Relaxed structures from a DFT study of an O vacancy in amorphous In-Ga-Zn oxide (In:Ga:Zn = 3:1:2)

They can include metastable forms and reference structures, such as a clean host or a free molecule. Learned potentials proposed many of the starting structures, and made any amorphous part.

A periodic cell (Ga12In36O95Zn24, charge +2), relaxed in r2SCAN:
167
Lattice="13.0442 0 0 0 13.0442 0 0 0 13.0442" pbc="T T T"
Zn 7.34 5.631 0.053
O 11.801 10.056 0.099
O 3.277 0.207 0.214
O 5.899 1.433 0.239
O 8.952 9.634 0.256
In 2.244 11.435 0.53
O 8.876 1.732 0.587
O 1.265 8.074 0.723
Ga 12.134 1.457 0.839
In 7.538 0.148 0.892
O 0.867 1.731 0.88
O 9.576 4.305 0.985
O 8.267 6.909 1.096
In 10.29 11.259 1.086
O 6.366 4.316 1.229
O 3.837 5.809 1.231
O 11.705 12.804 1.291
Ga 7.935 8.657 1.438
O 6.078 8.935 1.407
O 3.48 2.581 1.596
O 4.219 11.258 1.565
In 10.123 6.162 1.834
Zn 5.279 7.104 1.768
In 12.842 9.173 1.825
In 4.528 0.694 1.88
Ga 9.482 2.749 2.007
O 8.641 11.919 2.119
Zn 4.454 4.127 2.168
In 2.279 7.022 2.203
O 11.318 2.417 2.283
O 1.156 11.089 2.305
O 11.194 7.845 2.524
In 1.867 1.913 2.729
O 6.382 0.294 2.764
O 11.374 10.462 2.816
O 3.914 8.108 2.961
In 4.77 10.001 3.061
In 12.466 12.195 3.147
O 11.533 5.253 3.235
O 8.324 9.068 3.193
O 8.354 2.807 3.398
O 0.894 3.611 3.407
In 7.227 4.623 3.365
Ga 12.097 3.564 3.528
O 5.937 6.394 3.505
O 0.849 8.121 3.478
O 5.505 3.442 3.696
O 3.415 0.668 3.772
O 2.816 5.694 3.808
O 8.768 6.034 3.784
O 0.789 0.511 3.928
Zn 10.285 9.229 3.89
In 7.833 11.483 3.918
Zn 2.324 12.048 3.867
In 12.308 6.92 4.187
In 6.833 1.642 4.301
In 7.338 7.659 4.373
O 3.295 10.481 4.483
O 6.08 10.64 4.521
Ga 1.773 4.527 4.757
Zn 1.812 9.255 4.803
O 11.354 12.837 4.783
In 4.129 7.005 4.894
O 8.051 0.082 5.249
O 9.268 10.469 5.206
O 11.911 3.05 5.292
Zn 4.847 3.954 5.437
O 11.414 8.41 5.368
O 2.924 3.348 5.562
In 12.563 1.163 5.748
O 7.523 4.283 5.696
Zn 8.989 5.528 5.716
O 0.437 5.562 5.657
O 5.583 8.339 5.758
O 0.874 10.793 5.758
In 3.462 1.34 5.956
O 5.598 2.027 6.006
O 2.611 7.97 5.989
In 4.651 10.358 6.202
O 8.069 7.34 6.306
In 10.181 12.197 6.296
O 4.82 5.63 6.454
O 3.466 12.257 6.519
Zn 12.523 9.725 6.585
Zn 12.178 4.383 6.663
O 1.293 0.794 6.777
In 8.388 9.518 6.838
O 10.546 5.622 6.877
Zn 1.235 6.968 6.893
Ga 1.675 11.955 6.929
Zn 7.412 12.668 7.013
Zn 11.08 7.473 7.113
In 7.039 3.108 7.296
O 11.032 0.864 7.41
In 6.217 7.14 7.495
O 5.916 11.63 7.495
O 11.709 11.179 7.625
O 12.852 8.101 7.66
O 8.93 11.408 7.778
O 7.92 1.292 7.938
Zn 3.806 5.392 8.125
O 9.866 8.643 8.072
O 3.802 1.44 8.159
O 4.035 9.799 8.227
Zn 4.444 12.675 8.271
Zn 9.836 2.024 8.355
O 7.138 8.924 8.389
O 11.835 3.877 8.53
O 2.133 6.48 8.506
O 8.867 3.79 8.621
Ga 10.311 4.935 8.67
Zn 12.22 12.806 8.711
O 5.94 3.975 8.81
Zn 3.175 8.135 8.769
O 1.531 12.023 8.779
O 4.812 7.014 9.044
In 1.951 1.156 9.097
O 2.908 4 9.113
In 10.43 10.429 9.169
In 5.844 10.371 9.288
Ga 8.793 7.795 9.39
O 7.446 6.555 9.532
O 13.042 1.267 9.562
Zn 0.105 8.128 9.587
O 10.21 6.476 9.719
In 7.586 0.651 9.889
In 4.455 2.89 9.869
Zn 7.414 4.631 9.892
O 7.405 11.695 9.992
O 1.852 8.865 10.149
O 4.346 11.87 10.135
In 1.7 5.271 10.284
In 2.486 10.838 10.297
O 11.847 9.362 10.443
O 11.248 12.079 10.374
O 9.406 1.519 10.45
In 12.411 2.952 10.488
O 12.986 6.407 10.541
O 5.925 1.537 10.585
Zn 5.907 7.408 10.627
O 9.129 9.22 10.597
O 3.082 1.501 10.882
O 10.84 4.214 11.052
Ga 11.354 5.977 11.187
O 6.14 9.354 11.19
Ga 10.405 0.273 11.449
O 1.054 3.599 11.437
Zn 12.575 10.893 11.47
O 2.884 6.431 11.565
In 4.72 0.241 11.724
In 7.913 10.662 11.69
O 7.574 4.026 11.773
O 1.192 11.668 11.764
O 4.648 3.879 11.883
Zn 2.152 8.184 12.023
In 10.579 8.709 12.101
O 11.388 1.706 12.186
In 9.472 3.143 12.164
O 3.208 9.912 12.305
Ga 4.218 5.595 12.444
O 5.772 6.612 12.386
O 9.269 12.243 12.422
Zn 2.099 2.132 12.468
O 10.818 6.789 12.72
O 6.359 11.838 12.694
Ga 6.125 3.184 12.783
In 5.139 10.113 12.944

A periodic cell (Ga12In36O95Zn24, charge +2), relaxed in HSE06:
167
Lattice="13.0442 0 0 0 13.0442 0 0 0 13.0442" pbc="T T T"
Zn 7.342 5.644 0.047
O 11.781 10.055 0.111
O 5.905 1.453 0.22
O 3.322 0.171 0.258
O 8.945 9.632 0.253
In 2.279 11.408 0.543
O 8.867 1.727 0.589
O 1.276 8.087 0.737
Ga 12.117 1.45 0.837
In 7.519 0.153 0.903
O 0.848 1.736 0.866
O 9.591 4.296 0.986
O 8.295 6.905 1.091
In 10.272 11.259 1.097
O 6.365 4.338 1.23
O 3.842 5.842 1.221
O 11.678 12.807 1.31
Ga 7.946 8.647 1.44
O 6.093 8.912 1.402
O 3.45 2.619 1.6
O 4.213 11.164 1.554
In 10.133 6.151 1.83
Zn 5.281 7.107 1.794
In 12.836 9.163 1.819
In 4.53 0.79 1.88
Ga 9.477 2.743 2.005
O 8.611 11.907 2.12
Zn 4.433 4.161 2.178
In 2.288 7.043 2.21
O 11.311 2.42 2.281
O 1.159 11.096 2.3
O 11.208 7.828 2.512
O 6.359 0.35 2.747
In 1.842 1.91 2.709
O 11.375 10.455 2.805
O 3.918 8.105 2.986
In 4.779 9.984 3.077
In 12.469 12.182 3.135
O 11.537 5.255 3.239
O 8.333 9.036 3.199
O 8.338 2.804 3.384
O 0.89 3.605 3.402
In 7.22 4.614 3.358
Ga 12.096 3.564 3.522
O 5.944 6.387 3.517
O 0.847 8.121 3.471
O 3.39 0.689 3.745
O 5.502 3.451 3.689
O 2.82 5.692 3.795
O 8.754 6.008 3.787
Zn 2.346 12.051 3.836
O 0.766 0.515 3.902
Zn 10.294 9.219 3.889
In 7.847 11.486 3.934
In 12.318 6.92 4.173
In 6.83 1.653 4.308
In 7.35 7.636 4.369
O 3.312 10.489 4.49
O 6.084 10.664 4.505
Ga 1.773 4.527 4.741
Zn 1.832 9.254 4.808
O 11.377 12.787 4.799
In 4.13 7.002 4.902
O 8.03 0.089 5.236
O 9.259 10.464 5.214
O 11.921 3.03 5.28
Zn 4.838 3.956 5.432
O 11.422 8.39 5.359
O 2.914 3.347 5.557
O 0.438 5.552 5.644
In 12.561 1.145 5.722
O 7.527 4.231 5.701
Zn 8.969 5.501 5.72
O 5.583 8.353 5.728
O 0.896 10.764 5.798
In 3.444 1.353 5.967
O 5.579 2.033 5.998
O 2.601 7.938 5.972
In 4.678 10.394 6.192
O 8.057 7.344 6.303
In 10.209 12.164 6.309
O 4.832 5.641 6.45
O 3.468 12.286 6.5
Zn 12.172 4.37 6.648
Zn 12.542 9.714 6.614
O 1.261 0.769 6.77
In 8.407 9.511 6.847
O 10.54 5.611 6.869
Zn 1.231 6.952 6.898
Ga 1.689 11.955 6.934
Zn 7.432 12.669 7.012
Zn 11.076 7.465 7.1
In 7.012 3.098 7.304
O 11.01 0.859 7.396
In 6.205 7.196 7.472
O 5.915 11.661 7.499
O 11.709 11.171 7.646
O 12.844 8.084 7.667
O 8.946 11.398 7.772
O 7.893 1.294 7.953
Zn 3.832 5.421 8.143
O 9.869 8.637 8.081
O 3.757 1.442 8.171
O 4.077 9.806 8.19
Zn 9.795 2.008 8.343
Zn 4.423 12.678 8.279
O 7.133 8.948 8.368
O 11.845 3.889 8.532
O 2.144 6.495 8.509
O 8.873 3.789 8.617
Ga 10.314 4.927 8.655
Zn 12.168 12.839 8.713
O 5.947 3.943 8.832
Zn 3.183 8.16 8.755
O 1.592 12.017 8.787
O 4.832 7.043 9.024
In 1.945 1.112 9.133
O 2.944 4.044 9.149
In 10.44 10.418 9.181
In 5.855 10.392 9.279
Ga 8.82 7.782 9.402
O 7.462 6.57 9.534
O 13.041 1.273 9.564
Zn 0.111 8.134 9.595
O 10.218 6.456 9.716
In 7.564 0.653 9.899
In 4.441 2.886 9.883
Zn 7.421 4.639 9.886
O 7.414 11.702 9.997
O 1.864 8.88 10.141
O 4.34 11.867 10.147
In 1.708 5.295 10.281
In 2.492 10.839 10.331
O 11.235 12.081 10.378
O 9.378 1.503 10.461
In 12.404 2.961 10.467
O 12.989 6.405 10.539
O 11.845 9.367 10.457
O 5.879 1.494 10.554
Zn 5.933 7.432 10.61
O 9.137 9.219 10.598
O 3.059 1.501 10.906
O 10.85 4.203 11.075
Ga 11.362 5.968 11.184
O 6.148 9.378 11.183
O 1.03 3.625 11.409
Ga 10.384 0.269 11.454
Zn 12.564 10.905 11.494
O 2.883 6.429 11.574
In 4.703 0.239 11.738
In 7.912 10.668 11.691
O 7.584 4.017 11.774
O 1.203 11.636 11.798
O 4.652 3.885 11.89
Zn 2.17 8.188 12.026
In 10.575 8.715 12.107
O 11.374 1.694 12.186
In 9.473 3.139 12.172
O 5.787 6.602 12.347
O 3.235 9.905 12.292
Zn 2.05 2.194 12.447
Ga 4.231 5.606 12.438
O 9.273 12.228 12.432
O 10.826 6.799 12.701
O 6.367 11.838 12.703
Ga 6.129 3.206 12.79
In 5.157 10.106 12.95

A periodic cell (Ga12In36O95Zn24, charge +2), relaxed in r2SCAN:
167
Lattice="13.0442 0 0 0 13.0442 0 0 0 13.0442" pbc="T T T"
O 11.784 10.04 0.104
O 3.355 0.069 0.198
O 5.91 1.433 0.177
O 8.954 9.643 0.26
O 8.882 1.756 0.552
In 2.237 11.347 0.595
O 1.207 8.02 0.683
Ga 12.19 1.428 0.819
In 7.553 0.185 0.884
O 0.915 1.754 0.909
O 9.602 4.3 0.978
O 8.271 6.922 1.057
In 10.287 11.259 1.078
O 6.358 4.377 1.25
O 3.692 5.669 1.235
O 11.751 12.771 1.247
Ga 7.939 8.665 1.438
O 6.094 8.979 1.445
O 3.501 2.455 1.551
Zn 5.251 7.061 1.648
O 4.224 11.241 1.644
In 10.115 6.151 1.813
In 12.815 9.135 1.818
In 4.54 0.527 1.93
Ga 9.5 2.74 1.993
O 8.648 11.944 2.1
O 11.335 2.389 2.238
Zn 4.411 4.071 2.176
In 2.212 6.962 2.167
O 1.117 10.985 2.315
O 11.169 7.817 2.522
O 6.42 0.349 2.75
In 1.895 1.876 2.796
O 3.873 8.075 2.828
O 11.333 10.427 2.799
In 4.798 9.927 3.104
In 12.452 12.134 3.129
O 11.546 5.224 3.21
O 8.318 9.079 3.192
O 8.331 2.806 3.349
In 7.203 4.618 3.314
O 5.901 6.377 3.411
O 0.897 3.549 3.465
Ga 12.094 3.527 3.494
O 0.818 8.078 3.456
O 5.466 3.433 3.7
O 3.422 0.657 3.824
O 2.749 5.652 3.79
O 8.739 6.04 3.764
O 0.783 0.441 3.874
Zn 10.268 9.204 3.895
In 7.865 11.522 3.913
Zn 2.283 12.041 3.967
In 12.281 6.892 4.195
In 6.812 1.68 4.333
In 7.303 7.641 4.302
O 3.297 10.477 4.478
O 6.046 10.831 4.493
O 11.308 12.809 4.717
Ga 1.744 4.512 4.807
In 4.092 6.98 4.771
Zn 1.8 9.25 4.761
O 8.031 0.122 5.232
O 11.828 2.971 5.23
O 9.267 10.467 5.198
O 11.394 8.376 5.38
Zn 4.862 3.981 5.461
O 5.535 8.43 5.468
O 2.931 3.386 5.629
O 7.491 4.25 5.641
In 12.552 1.1 5.703
O 0.379 5.506 5.7
Zn 8.881 5.577 5.716
O 0.867 10.817 5.677
O 2.584 7.919 5.888
In 3.404 1.367 6.074
O 5.576 2.063 6.071
In 4.693 10.51 6.148
O 7.939 7.393 6.284
In 10.229 12.136 6.304
O 4.83 5.727 6.408
Zn 12.574 9.689 6.548
Zn 11.998 4.333 6.552
O 3.451 12.233 6.628
O 1.306 0.755 6.655
O 10.485 5.641 6.834
In 8.464 9.465 6.842
Zn 1.285 6.933 6.877
Ga 1.638 11.953 6.948
Zn 7.428 12.698 6.986
Zn 11.116 7.463 7.17
In 7.061 3.16 7.324
O 11.149 0.734 7.372
In 5.919 7.512 7.368
O 12.91 8.071 7.643
O 11.682 11.075 7.58
O 5.897 11.75 7.569
O 8.899 11.394 7.767
O 8.084 1.359 7.855
O 4.456 9.414 7.995
O 9.882 8.617 8.112
Zn 10.006 2.037 8.211
Zn 4.018 5.321 8.163
O 3.682 1.495 8.26
O 11.434 3.589 8.364
O 2.277 6.429 8.437
Zn 4.373 12.774 8.378
O 7.232 8.841 8.48
O 8.648 3.957 8.647
Ga 10.161 4.95 8.607
O 1.272 11.677 8.713
Zn 12.466 12.653 8.697
O 5.895 4.096 8.789
Zn 3.272 8.073 8.867
O 3.024 3.959 9.148
O 4.946 6.932 9.146
In 10.454 10.43 9.173
In 5.905 10.398 9.274
In 1.953 2.006 9.398
O 0.074 1.238 9.457
Ga 8.748 7.834 9.475
O 10.254 6.495 9.612
Zn 0.14 8.199 9.566
In 7.749 0.639 9.775
Zn 7.343 4.804 9.918
In 4.643 2.909 9.964
O 7.415 11.716 10.027
O 1.945 8.856 10.122
O 4.283 11.77 10.108
In 1.69 5.322 10.161
O 7.63 6.658 10.331
In 2.358 10.903 10.347
O 5.985 1.373 10.396
O 9.515 1.556 10.404
In 12.171 2.802 10.365
O 11.288 12.085 10.361
O 12.986 6.438 10.455
O 11.885 9.366 10.454
O 9.174 9.31 10.607
O 0.989 3.476 10.807
Zn 5.915 7.482 10.786
O 10.817 4.23 11.016
O 3.252 1.6 11.057
Ga 11.352 5.993 11.1
O 6.124 9.42 11.221
Ga 10.435 0.268 11.438
O 2.843 6.395 11.536
Zn 12.534 10.916 11.51
In 4.836 0.169 11.686
In 7.92 10.682 11.72
O 7.544 4.032 11.794
O 4.738 3.926 11.898
O 1.152 11.677 11.858
Zn 2.151 8.166 12.026
In 10.579 8.699 12.098
O 11.419 1.693 12.181
In 9.45 3.188 12.153
O 3.188 9.882 12.358
O 9.276 12.268 12.411
Ga 4.144 5.573 12.474
O 5.62 6.717 12.608
O 10.835 6.77 12.662
O 6.347 11.845 12.722
Zn 2.467 1.866 12.805
Ga 6.166 3.206 12.871
Zn 7.325 5.706 12.994
In 5.124 10.118 12.991

A periodic cell (Ga12In36O95Zn24, charge +2), relaxed in HSE06:
167
Lattice="13.0442 0 0 0 13.0442 0 0 0 13.0442" pbc="T T T"
O 5.928 1.44 0.121
O 11.758 10.036 0.116
O 3.366 0.054 0.193
O 8.936 9.645 0.251
O 8.875 1.76 0.562
In 2.255 11.328 0.59
O 1.214 8.021 0.697
Ga 12.173 1.426 0.825
In 7.539 0.195 0.888
O 0.899 1.741 0.914
O 9.608 4.301 0.988
O 8.285 6.928 1.057
In 10.261 11.256 1.088
O 3.697 5.682 1.239
O 6.36 4.377 1.255
O 11.712 12.776 1.258
Ga 7.936 8.666 1.439
O 6.093 8.982 1.441
O 3.491 2.445 1.553
O 4.229 11.235 1.648
Zn 5.248 7.065 1.66
In 10.108 6.148 1.828
In 12.81 9.125 1.81
In 4.518 0.522 1.926
Ga 9.487 2.746 2.002
O 8.61 11.931 2.098
O 11.324 2.399 2.237
Zn 4.411 4.064 2.167
In 2.221 6.977 2.176
O 1.108 10.978 2.285
O 11.181 7.8 2.516
O 6.392 0.401 2.717
In 1.879 1.87 2.79
O 3.874 8.081 2.845
O 11.328 10.417 2.784
In 4.793 9.928 3.106
In 12.448 12.118 3.102
O 11.543 5.227 3.228
O 8.323 9.056 3.194
O 8.312 2.813 3.349
In 7.192 4.62 3.332
O 5.904 6.384 3.42
O 0.898 3.545 3.453
Ga 12.097 3.53 3.488
O 0.815 8.079 3.45
O 5.463 3.447 3.703
O 0.764 0.427 3.841
O 3.398 0.658 3.799
O 2.739 5.669 3.792
O 8.722 6.032 3.767
Zn 10.275 9.194 3.895
In 7.873 11.527 3.929
Zn 2.282 12.044 3.963
In 12.293 6.893 4.186
In 6.784 1.692 4.325
In 7.298 7.64 4.305
O 3.312 10.488 4.485
O 6.054 10.818 4.477
O 11.328 12.754 4.721
Ga 1.741 4.513 4.793
In 4.091 6.98 4.782
Zn 1.824 9.243 4.763
O 7.972 0.136 5.204
O 11.847 2.948 5.218
O 9.258 10.462 5.204
O 11.405 8.356 5.378
Zn 4.853 3.982 5.469
O 5.534 8.43 5.464
O 2.919 3.382 5.615
In 12.552 1.075 5.672
O 7.486 4.241 5.654
O 0.377 5.491 5.695
Zn 8.865 5.579 5.72
O 0.893 10.79 5.706
O 2.577 7.898 5.885
In 3.385 1.383 6.094
O 5.563 2.078 6.072
In 4.717 10.544 6.144
O 7.934 7.412 6.277
In 10.296 12.07 6.321
O 4.83 5.738 6.409
Zn 11.981 4.317 6.537
O 1.301 0.728 6.602
Zn 12.608 9.663 6.573
O 3.469 12.251 6.626
O 10.482 5.629 6.832
Zn 1.287 6.909 6.885
In 8.479 9.459 6.851
Ga 1.661 11.949 6.947
Zn 7.469 12.702 6.984
Zn 11.114 7.453 7.169
In 7.056 3.163 7.331
O 11.18 0.694 7.353
In 5.914 7.545 7.36
O 11.699 11.038 7.607
O 5.913 11.775 7.57
O 12.909 8.044 7.656
O 8.927 11.386 7.753
O 8.101 1.373 7.863
O 4.474 9.441 7.979
O 9.884 8.611 8.121
Zn 10.028 2 8.174
Zn 4.034 5.34 8.183
O 3.632 1.502 8.262
O 11.393 3.561 8.363
Zn 4.387 12.802 8.389
O 2.284 6.434 8.45
O 7.236 8.859 8.469
O 8.614 3.992 8.636
Ga 10.143 4.94 8.595
O 1.291 11.69 8.712
Zn 12.49 12.657 8.718
O 5.89 4.08 8.799
Zn 3.276 8.091 8.852
O 4.957 6.964 9.131
O 3.034 3.976 9.177
In 10.472 10.415 9.189
In 5.919 10.421 9.263
In 1.952 2.039 9.432
O 0.081 1.268 9.45
Ga 8.753 7.839 9.478
O 10.249 6.473 9.609
Zn 0.144 8.195 9.581
In 7.74 0.656 9.778
Zn 7.34 4.815 9.921
In 4.64 2.919 9.98
O 7.434 11.731 10.02
O 1.957 8.872 10.123
O 4.275 11.772 10.111
In 1.695 5.34 10.17
O 5.932 1.324 10.309
O 7.629 6.674 10.318
In 2.362 10.908 10.341
O 9.493 1.544 10.427
In 12.165 2.805 10.37
O 11.288 12.082 10.369
O 12.984 6.43 10.458
O 11.882 9.36 10.469
O 9.18 9.316 10.607
O 0.969 3.503 10.784
Zn 5.928 7.507 10.784
O 10.825 4.219 11.04
O 3.249 1.618 11.072
Ga 11.349 5.989 11.095
O 6.129 9.449 11.211
Ga 10.425 0.262 11.443
Zn 12.524 10.912 11.534
O 2.841 6.391 11.551
In 4.831 0.175 11.677
In 7.921 10.696 11.71
O 7.557 4.032 11.801
O 4.754 3.941 11.899
O 1.166 11.633 11.864
Zn 2.17 8.172 12.035
In 10.568 8.702 12.104
O 11.417 1.682 12.18
In 9.453 3.19 12.169
O 3.216 9.875 12.377
O 9.279 12.259 12.42
Ga 4.152 5.581 12.481
O 5.624 6.72 12.601
O 10.83 6.78 12.644
O 6.348 11.855 12.714
Zn 2.468 1.856 12.825
Ga 6.176 3.218 12.872
Zn 7.323 5.713 13.007
In 5.143 10.131 12.993

A periodic cell (Ga12In36O95Zn24, charge +2), relaxed in r2SCAN:
167
Lattice="13.0442 0 0 0 13.0442 0 0 0 13.0442" pbc="T T T"
Zn 7.317 5.645 0.047
O 11.795 10.022 0.098
O 3.329 0.081 0.226
O 5.902 1.405 0.268
O 8.946 9.622 0.259
O 8.862 1.728 0.583
In 2.244 11.327 0.558
O 1.25 8.013 0.724
Ga 12.183 1.42 0.832
In 7.55 0.134 0.902
O 0.903 1.76 0.914
O 9.595 4.277 0.998
O 8.279 6.9 1.075
In 10.297 11.241 1.076
O 6.387 4.314 1.259
O 3.823 5.747 1.252
O 11.746 12.764 1.266
Ga 7.942 8.641 1.448
O 6.084 8.909 1.442
O 3.488 2.477 1.556
O 4.239 11.218 1.619
In 10.123 6.139 1.825
Zn 5.267 7.072 1.775
In 12.838 9.137 1.825
In 4.533 0.532 1.937
Ga 9.49 2.719 2.017
Zn 4.459 4.054 2.144
O 8.656 11.907 2.116
In 2.265 6.984 2.217
O 11.33 2.381 2.256
O 1.133 10.995 2.306
O 11.188 7.815 2.514
O 6.405 0.253 2.792
In 1.887 1.875 2.799
O 11.348 10.425 2.803
O 3.902 8.082 2.96
In 4.789 9.959 3.116
In 12.455 12.136 3.149
O 11.543 5.223 3.219
O 8.322 9.05 3.203
O 8.33 2.775 3.382
O 0.907 3.583 3.422
In 7.221 4.601 3.376
Ga 12.104 3.53 3.495
O 5.93 6.371 3.512
O 0.842 8.085 3.484
O 5.481 3.409 3.696
O 3.414 0.644 3.809
O 2.795 5.676 3.835
O 8.76 6.031 3.77
O 0.778 0.45 3.894
Zn 10.268 9.217 3.898
In 7.833 11.505 3.92
Zn 2.279 12.029 3.977
In 12.29 6.898 4.181
In 6.798 1.638 4.326
In 7.321 7.651 4.376
O 3.31 10.47 4.515
O 6.095 10.647 4.563
O 11.306 12.819 4.739
Ga 1.749 4.516 4.786
Zn 1.808 9.243 4.796
In 4.118 6.989 4.902
O 11.87 2.998 5.242
O 9.255 10.475 5.209
O 8.019 0.095 5.252
Zn 4.822 3.925 5.441
O 11.406 8.394 5.354
O 2.897 3.352 5.612
In 12.536 1.113 5.735
O 7.533 4.26 5.665
O 0.394 5.525 5.675
Zn 8.968 5.541 5.696
O 5.566 8.34 5.745
O 0.862 10.822 5.665
O 2.594 7.951 5.987
In 3.385 1.345 6.084
O 5.562 2.039 6.052
In 4.652 10.401 6.238
O 8.05 7.336 6.314
In 10.186 12.189 6.314
O 4.847 5.618 6.441
Zn 12.553 9.725 6.55
Zn 12.072 4.34 6.59
O 3.439 12.248 6.594
O 1.285 0.755 6.683
In 8.376 9.537 6.838
O 10.531 5.647 6.85
Zn 1.221 6.944 6.877
Ga 1.634 11.947 6.947
Zn 7.375 12.683 7.004
Zn 11.077 7.501 7.111
In 7.053 3.12 7.294
O 11.091 0.801 7.391
In 6.197 7.175 7.491
O 12.864 8.097 7.643
O 11.664 11.12 7.574
O 5.864 11.71 7.559
O 8.895 11.426 7.792
O 7.997 1.317 7.883
Zn 3.895 5.348 8.13
O 9.848 8.65 8.069
O 4.057 9.762 8.226
O 3.701 1.481 8.282
Zn 9.945 2.074 8.257
O 11.573 3.681 8.412
O 2.183 6.411 8.446
O 7.123 8.941 8.387
Zn 4.322 12.719 8.366
O 8.781 3.828 8.608
Ga 10.221 4.956 8.615
O 1.262 11.673 8.707
Zn 12.468 12.655 8.708
O 5.956 4.039 8.797
Zn 3.178 8.108 8.753
O 4.818 6.991 9.059
O 3.023 3.958 9.163
In 10.433 10.442 9.16
In 5.826 10.395 9.298
In 1.964 1.984 9.419
Ga 8.78 7.819 9.391
O 0.078 1.232 9.472
O 7.443 6.59 9.599
Zn 0.1 8.171 9.571
O 10.199 6.472 9.682
In 7.709 0.628 9.813
Zn 7.436 4.666 9.911
In 4.653 2.908 9.962
O 7.373 11.705 10.033
In 1.68 5.309 10.204
O 1.877 8.805 10.157
O 4.288 11.838 10.168
In 2.412 10.829 10.263
O 9.495 1.531 10.422
In 12.196 2.809 10.376
O 11.835 9.353 10.44
O 11.292 12.067 10.363
O 12.963 6.416 10.481
O 6.054 1.478 10.585
Zn 5.902 7.425 10.65
O 9.13 9.232 10.596
O 1.016 3.45 10.863
O 10.82 4.208 11.045
O 3.264 1.61 11.072
Ga 11.345 5.969 11.144
O 6.136 9.358 11.199
Ga 10.433 0.244 11.436
Zn 12.564 10.878 11.484
O 2.839 6.354 11.588
In 4.824 0.181 11.726
In 7.91 10.65 11.701
O 7.588 4.034 11.792
O 1.195 11.613 11.8
O 4.747 3.9 11.92
Zn 2.151 8.142 12.032
In 10.571 8.69 12.097
O 11.405 1.678 12.193
In 9.476 3.139 12.182
O 3.212 9.841 12.348
O 5.735 6.649 12.431
O 9.278 12.235 12.409
Ga 4.213 5.582 12.463
O 10.814 6.762 12.687
O 6.353 11.807 12.732
Zn 2.453 1.892 12.806
Ga 6.186 3.156 12.843
In 5.139 10.066 12.975
